Relaxed crystal structures

Zn2SnSiN4 (I-4), relaxed in HSE06:
{"group": "I-4", "cell": {"a": 4.594, "c": 8.918}, "sites": [["Zn", "2a", 0, 0, 0], ["Zn", "2c", 0, 0.5, 0.25], ["Sn", "2b", 0, 0, 0.5], ["Si", "2d", 0, 0.5, 0.75], ["N", "8g", 0.2206, 0.2783, 0.863]]}

La2ZnSnO6 (P21/c), relaxed in HSE06:
{"group": "P2_1/n", "cell": {"a": 5.629, "b": 5.792, "c": 8.041, "beta": 89.73}, "sites": [["Zn", "2a", 0, 0, 0], ["Sn", "2d", 0, 0, 0.5], ["La", "4e", 0.9865, 0.5505, 0.2494], ["O", "4e", 0.0982, 0.9669, 0.2541], ["O", "4e", 0.6976, 0.7919, 0.0536], ["O", "4e", 0.7069, 0.8011, 0.4491]]}

ZnSn(BO3)2 (R-3), relaxed in HSE06:
{"group": "R-3", "cell": {"a": 4.723, "c": 15.014}, "sites": [["Zn", "3a", 0, 0, 0], ["Sn", "3b", 0, 0, 0.5], ["B", "6c", 0, 0, 0.2478], ["O", "18f", 0.2874, 0.9935, 0.2479]]}

Ta2Ru4ZnSn (P4/mmm), relaxed in HSE06:
{"group": "P4/mmm", "cell": {"a": 4.402, "c": 6.211}, "sites": [["Zn", "1a", 0, 0, 0], ["Sn", "1d", 0.5, 0.5, 0.5], ["Ta", "1c", 0.5, 0.5, 0], ["Ta", "1b", 0, 0, 0.5], ["Ru", "4i", 0, 0.5, 0.2465]]}

Ta2Os4ZnSn (P4/mmm), relaxed in HSE06:
{"group": "P4/mmm", "cell": {"a": 4.437, "c": 6.259}, "sites": [["Zn", "1a", 0, 0, 0], ["Sn", "1d", 0.5, 0.5, 0.5], ["Ta", "1c", 0.5, 0.5, 0], ["Ta", "1b", 0, 0, 0.5], ["Os", "4i", 0, 0.5, 0.2459]]}

V2Ru4ZnSn (P4/mmm), relaxed in HSE06:
{"group": "P4/mmm", "cell": {"a": 4.282, "c": 6.043}, "sites": [["Zn", "1a", 0, 0, 0], ["Sn", "1d", 0.5, 0.5, 0.5], ["V", "1c", 0.5, 0.5, 0], ["V", "1b", 0, 0, 0.5], ["Ru", "4i", 0, 0.5, 0.2434]]}

TiWRu4ZnSn (P4/mmm), relaxed in HSE06:
{"group": "P4/mmm", "cell": {"a": 4.359, "c": 6.11}, "sites": [["Zn", "1a", 0, 0, 0], ["Sn", "1d", 0.5, 0.5, 0.5], ["Ti", "1c", 0.5, 0.5, 0], ["W", "1b", 0, 0, 0.5], ["Ru", "4i", 0, 0.5, 0.2486]]}

Ta2Ru4ZnSn (I41/amd), relaxed in HSE06:
{"group": "I4_1/amd", "origin": 1, "cell": {"a": 6.22, "c": 12.444}, "sites": [["Zn", "4a", 0, 0, 0], ["Sn", "4b", 0, 0, 0.5], ["Ta", "8e", 0, 0, 0.248], ["Ru", "16f", 0.2461, 0.25, 0.125]]}

Ta2Ru4ZnSn (R-3m), relaxed in HSE06:
{"group": "R-3m", "cell": {"a": 4.396, "c": 21.584}, "sites": [["Zn", "3a", 0, 0, 0], ["Sn", "3b", 0, 0, 0.5], ["Ta", "6c", 0, 0, 0.2536], ["Ru", "6c", 0, 0, 0.1243], ["Ru", "6c", 0, 0, 0.3742]]}

Ta2Ru4ZnSn (Fd-3m), relaxed in HSE06:
{"group": "Fd-3m", "origin": 2, "cell": {"a": 12.442}, "sites": [["Zn", "16c", 0, 0, 0], ["Sn", "16d", 0.5, 0.5, 0.5], ["Ta", "32e", 0.2465, 0.2465, 0.2465], ["Ru", "8a", 0.125, 0.125, 0.125], ["Ru", "8b", 0.375, 0.375, 0.375], ["Ru", "48f", 0.3734, 0.125, 0.125]]}
